Relaxed structures: P4/mmm NbIr(100) on Im-3m W(111)

6 cells of NbIr(100) on 4 of W(111), with [001] along [1-21]; the film is strained by +4.4% and +0.3% in the plane and −1.9% along its normal. The learned potential PET-MAD placed the film on the substrate, for up to three pairs of terminations. DFT then relaxed up to 6 Å on each side of the interface, with the rest of the substrate held and the rest of the film rigid, and the same atoms of each slab alone.

The interface (30 Ir, 30 Nb and 52 W atoms), relaxed in r2SCAN+rVV10:
112
Lattice="0 7.7376 0 -8.9346 0 0 0 0 38.4" pbc="T T F"
W -6.696 3.865 7.057
W -2.229 3.865 7.057
W -8.93 7.734 7.057
W -4.463 7.734 7.057
W -6.694 1.286 7.787
W -2.227 1.286 7.787
W -8.928 5.154 7.787
W -4.461 5.154 7.787
W -8.93 2.573 8.574
W -4.463 2.573 8.574
W -6.697 6.442 8.574
W -2.229 6.442 8.574
W -6.697 3.867 9.544
W -2.23 3.867 9.544
W -8.931 7.735 9.544
W -4.463 7.735 9.544
W -6.698 1.288 10.46
W -2.231 1.288 10.46
W -8.932 5.157 10.46
W -4.464 5.157 10.46
W -8.933 2.579 11.37
W -4.465 2.579 11.37
W -6.699 6.447 11.37
W -2.232 6.447 11.37
W -4.467 0 12.293
W 0 0 12.293
W -6.701 3.869 12.293
W -2.234 3.869 12.293
W -6.7 1.294 13.201
W -2.233 1.291 13.241
W -4.458 5.158 13.208
W -0.008 5.158 13.208
W -4.46 2.579 14.121
W -0.007 2.579 14.121
W -2.233 6.443 14.128
W -6.701 6.451 14.056
W -4.447 0.017 15.041
W -0.021 0.017 15.041
W -6.701 3.879 15.002
W -2.233 3.849 15.057
W -6.701 1.323 15.903
W -8.928 5.137 15.931
W -4.474 5.137 15.931
W -2.234 1.26 16.068
W -6.701 6.466 16.674
W -2.234 6.421 16.846
W -8.874 2.601 16.887
W -4.529 2.601 16.886
W -2.235 3.792 17.705
W -6.701 3.897 17.662
W -8.821 7.647 17.689
W -4.581 7.646 17.688
Ir -6.698 1.331 18.741
Ir -4.096 5.319 18.767
Ir -0.375 5.322 18.767
Ir -3.518 1.72 19.117
Ir -0.956 1.719 19.116
Ir -6.703 6.07 19.146
Nb -2.235 6.973 19.686
Nb -8.101 3.51 20.209
Nb -5.306 3.51 20.21
Nb -2.235 3.806 20.395
Nb -8.338 7.592 20.482
Nb -5.069 7.59 20.484
Ir -6.704 1.656 21.718
Ir -3.756 5.606 21.716
Ir -0.717 5.607 21.716
Ir -3.672 1.759 21.828
Ir -0.803 1.759 21.828
Ir -6.705 5.454 21.797
Nb -2.237 7.528 22.985
Nb -8.21 3.63 23.117
Nb -5.199 3.63 23.117
Nb -2.237 3.677 23.181
Nb -8.181 7.509 23.204
Nb -5.227 7.509 23.205
Ir -6.705 1.712 24.571
Ir -3.726 1.712 24.571
Ir -0.748 1.712 24.571
Ir -6.705 5.581 24.571
Ir -3.726 5.581 24.571
Ir -0.748 5.581 24.571
Nb -8.194 3.646 25.971
Nb -5.215 3.646 25.971
Nb -2.237 3.646 25.971
Nb -8.194 7.515 25.971
Nb -5.215 7.515 25.971
Nb -2.237 7.515 25.971
Ir -6.705 1.711 27.376
Ir -3.726 1.711 27.376
Ir -0.748 1.711 27.376
Ir -6.705 5.58 27.376
Ir -3.726 5.58 27.376
Ir -0.748 5.58 27.376
Nb -8.195 3.646 28.729
Nb -5.217 3.646 28.729
Nb -2.239 3.646 28.729
Nb -8.195 7.515 28.729
Nb -5.217 7.515 28.729
Nb -2.239 7.515 28.729
Ir -6.707 1.708 30.282
Ir -3.729 1.708 30.282
Ir -0.751 1.708 30.282
Ir -6.707 5.577 30.282
Ir -3.729 5.577 30.282
Ir -0.751 5.577 30.282
Nb -8.197 3.645 31.364
Nb -5.219 3.645 31.364
Nb -2.241 3.645 31.364
Nb -8.197 7.514 31.364
Nb -5.219 7.514 31.364
Nb -2.241 7.514 31.364

The strained slab of P4/mmm NbIr(100) alone (30 Ir and 30 Nb atoms), relaxed in r2SCAN+rVV10:
60
Lattice="0 7.7376 0 -8.9346 0 0 0 0 25.6" pbc="T T F"
Ir -6.707 1.758 6.68
Ir -3.729 1.759 6.68
Ir -0.751 1.759 6.68
Ir -6.707 5.627 6.68
Ir -3.729 5.627 6.68
Ir -0.751 5.626 6.68
Nb -8.198 3.693 7.731
Nb -5.221 3.693 7.732
Nb -2.242 3.693 7.732
Nb -8.198 7.562 7.73
Nb -5.219 7.562 7.731
Nb -2.241 7.562 7.731
Ir -6.71 1.758 9.326
Ir -3.731 1.757 9.326
Ir -0.753 1.759 9.326
Ir -6.709 5.628 9.326
Ir -3.731 5.627 9.326
Ir -0.752 5.628 9.326
Nb -8.199 3.693 10.692
Nb -5.221 3.693 10.693
Nb -2.243 3.693 10.693
Nb -8.2 7.562 10.693
Nb -5.221 7.561 10.693
Nb -2.243 7.562 10.693
Ir -6.71 1.758 12.138
Ir -3.732 1.758 12.138
Ir -0.754 1.758 12.138
Ir -6.71 5.626 12.138
Ir -3.732 5.626 12.138
Ir -0.754 5.626 12.138
Nb -8.199 3.692 13.538
Nb -5.221 3.692 13.538
Nb -2.243 3.692 13.538
Nb -8.199 7.561 13.538
Nb -5.221 7.561 13.538
Nb -2.243 7.561 13.538
Ir -6.71 1.756 14.943
Ir -3.732 1.756 14.943
Ir -0.754 1.756 14.943
Ir -6.71 5.625 14.943
Ir -3.732 5.625 14.943
Ir -0.754 5.625 14.943
Nb -8.201 3.692 16.296
Nb -5.222 3.692 16.296
Nb -2.244 3.692 16.296
Nb -8.201 7.561 16.296
Nb -5.222 7.561 16.296
Nb -2.244 7.561 16.296
Ir -6.713 1.753 17.849
Ir -3.735 1.753 17.849
Ir -0.757 1.753 17.849
Ir -6.713 5.622 17.849
Ir -3.735 5.622 17.849
Ir -0.757 5.622 17.849
Nb -8.203 3.691 18.931
Nb -5.225 3.691 18.931
Nb -2.247 3.691 18.931
Nb -8.203 7.559 18.931
Nb -5.225 7.559 18.931
Nb -2.247 7.559 18.931

The interface (30 Ir, 30 Nb and 52 W atoms), relaxed in r2SCAN+rVV10:
112
Lattice="0 7.7376 0 -8.9346 0 0 0 0 38.4" pbc="T T F"
W -6.696 3.865 6.932
W -2.229 3.865 6.932
W -8.93 7.734 6.932
W -4.463 7.734 6.932
W -6.694 1.286 7.662
W -2.227 1.286 7.662
W -8.928 5.154 7.662
W -4.461 5.154 7.662
W -8.93 2.573 8.45
W -4.463 2.573 8.45
W -6.697 6.442 8.45
W -2.229 6.442 8.45
W -6.697 3.867 9.419
W -2.23 3.867 9.419
W -8.931 7.735 9.419
W -4.463 7.735 9.419
W -6.698 1.288 10.335
W -2.231 1.288 10.335
W -8.932 5.157 10.335
W -4.464 5.157 10.335
W -8.933 2.579 11.245
W -4.465 2.579 11.245
W -6.699 6.447 11.245
W -2.232 6.447 11.245
W -4.467 0 12.168
W 0 0 12.168
W -6.701 3.869 12.168
W -2.234 3.869 12.168
W -6.7 1.286 13.089
W -2.233 1.284 13.101
W -8.93 5.159 13.087
W -4.471 5.159 13.087
W -8.926 2.576 13.979
W -4.475 2.576 13.979
W -6.7 6.442 13.983
W -2.233 6.452 13.979
W -6.7 3.874 14.904
W -2.233 3.875 14.857
W -4.466 7.735 14.894
W 0 7.735 14.894
W -6.7 1.28 15.808
W -2.233 1.283 15.834
W -4.46 5.161 15.799
W -0.006 5.161 15.799
W -8.915 2.568 16.678
W -4.486 2.568 16.677
W -6.7 6.424 16.738
W -2.233 6.461 16.741
W -2.233 3.816 17.52
W -8.912 7.729 17.604
W -4.488 7.729 17.604
W -6.7 3.858 17.68
Nb -6.701 1.402 18.732
Nb -4.228 5.184 18.666
Nb -0.238 5.182 18.665
Nb -3.677 2.032 19.218
Nb -0.793 2.03 19.218
Ir -2.233 7.297 19.303
Nb -6.702 6.283 19.405
Ir -7.999 3.679 20.397
Ir -5.396 3.682 20.398
Ir -2.232 4.013 20.363
Ir -8.607 7.605 20.441
Ir -4.795 7.604 20.438
Nb -6.692 1.59 21.756
Nb -3.731 5.65 21.783
Nb -0.724 5.645 21.782
Nb -3.688 1.887 21.927
Nb -0.761 1.893 21.93
Nb -6.694 5.686 21.973
Ir -8.167 3.718 23.216
Ir -5.217 3.716 23.215
Ir -2.227 3.768 23.236
Ir -8.211 7.614 23.226
Ir -5.174 7.613 23.226
Ir -2.223 7.578 23.182
Nb -6.692 1.806 24.628
Nb -3.714 1.806 24.628
Nb -0.736 1.806 24.628
Nb -6.692 5.675 24.628
Nb -3.714 5.675 24.628
Nb -0.736 5.675 24.628
Ir -8.181 3.74 26.029
Ir -5.203 3.74 26.029
Ir -2.225 3.74 26.029
Ir -8.181 7.609 26.029
Ir -5.203 7.609 26.029
Ir -2.225 7.609 26.029
Nb -6.693 1.809 27.435
Nb -3.715 1.809 27.435
Nb -0.737 1.809 27.435
Nb -6.693 5.678 27.435
Nb -3.715 5.678 27.435
Nb -0.737 5.678 27.435
Ir -8.18 3.741 28.827
Ir -5.202 3.741 28.827
Ir -2.224 3.741 28.827
Ir -8.18 7.61 28.827
Ir -5.202 7.61 28.827
Ir -2.224 7.61 28.827
Nb -6.691 1.815 30.385
Nb -3.713 1.815 30.385
Nb -0.735 1.815 30.385
Nb -6.691 5.684 30.385
Nb -3.713 5.684 30.385
Nb -0.735 5.684 30.385
Ir -8.173 3.744 31.499
Ir -5.195 3.744 31.499
Ir -2.217 3.744 31.499
Ir -8.173 7.612 31.499
Ir -5.195 7.612 31.499
Ir -2.217 7.612 31.499

The strained slab of P4/mmm NbIr(100) alone (30 Ir and 30 Nb atoms), relaxed in r2SCAN+rVV10:
60
Lattice="0 7.7376 0 -8.9346 0 0 0 0 25.6" pbc="T T F"
Nb -6.674 1.785 6.643
Nb -3.699 1.786 6.642
Nb -0.72 1.785 6.644
Nb -6.638 5.653 6.647
Nb -3.659 5.655 6.647
Nb -0.681 5.654 6.647
Ir -8.152 3.719 7.792
Ir -5.174 3.72 7.793
Ir -2.196 3.72 7.792
Ir -8.152 7.588 7.792
Ir -5.174 7.588 7.793
Ir -2.196 7.588 7.793
Nb -6.664 1.785 9.277
Nb -3.686 1.785 9.277
Nb -0.708 1.785 9.278
Nb -6.677 5.654 9.282
Nb -3.699 5.654 9.281
Nb -0.721 5.654 9.281
Ir -8.165 3.719 10.649
Ir -5.187 3.719 10.649
Ir -2.209 3.719 10.649
Ir -8.165 7.589 10.649
Ir -5.187 7.589 10.649
Ir -2.209 7.589 10.649
Nb -6.682 1.785 12.063
Nb -3.703 1.785 12.063
Nb -0.725 1.785 12.063
Nb -6.682 5.654 12.063
Nb -3.703 5.654 12.063
Nb -0.725 5.654 12.063
Ir -8.171 3.719 13.463
Ir -5.192 3.719 13.463
Ir -2.214 3.719 13.463
Ir -8.171 7.588 13.463
Ir -5.192 7.588 13.463
Ir -2.214 7.588 13.463
Nb -6.683 1.789 14.869
Nb -3.705 1.789 14.869
Nb -0.726 1.789 14.869
Nb -6.683 5.657 14.869
Nb -3.705 5.657 14.869
Nb -0.726 5.657 14.869
Ir -8.169 3.72 16.261
Ir -5.191 3.72 16.261
Ir -2.213 3.72 16.261
Ir -8.169 7.589 16.261
Ir -5.191 7.589 16.261
Ir -2.213 7.589 16.261
Nb -6.681 1.794 17.819
Nb -3.703 1.794 17.819
Nb -0.724 1.794 17.819
Nb -6.681 5.663 17.819
Nb -3.703 5.663 17.819
Nb -0.724 5.663 17.819
Ir -8.163 3.723 18.933
Ir -5.184 3.723 18.933
Ir -2.206 3.723 18.933
Ir -8.163 7.592 18.933
Ir -5.184 7.592 18.933
Ir -2.206 7.592 18.933
